Relaxed crystal structures

Co2O3 (Pbcn), relaxed in r2SCAN:
{"group": "Pbcn", "cell": {"a": 6.841, "b": 4.795, "c": 4.97}, "sites": [["Co", "8d", 0.1043, 0.2494, 0.0341], ["O", "4c", 0, 0.5533, 0.25], ["O", "8d", 0.1515, 0.1081, 0.3931]]}
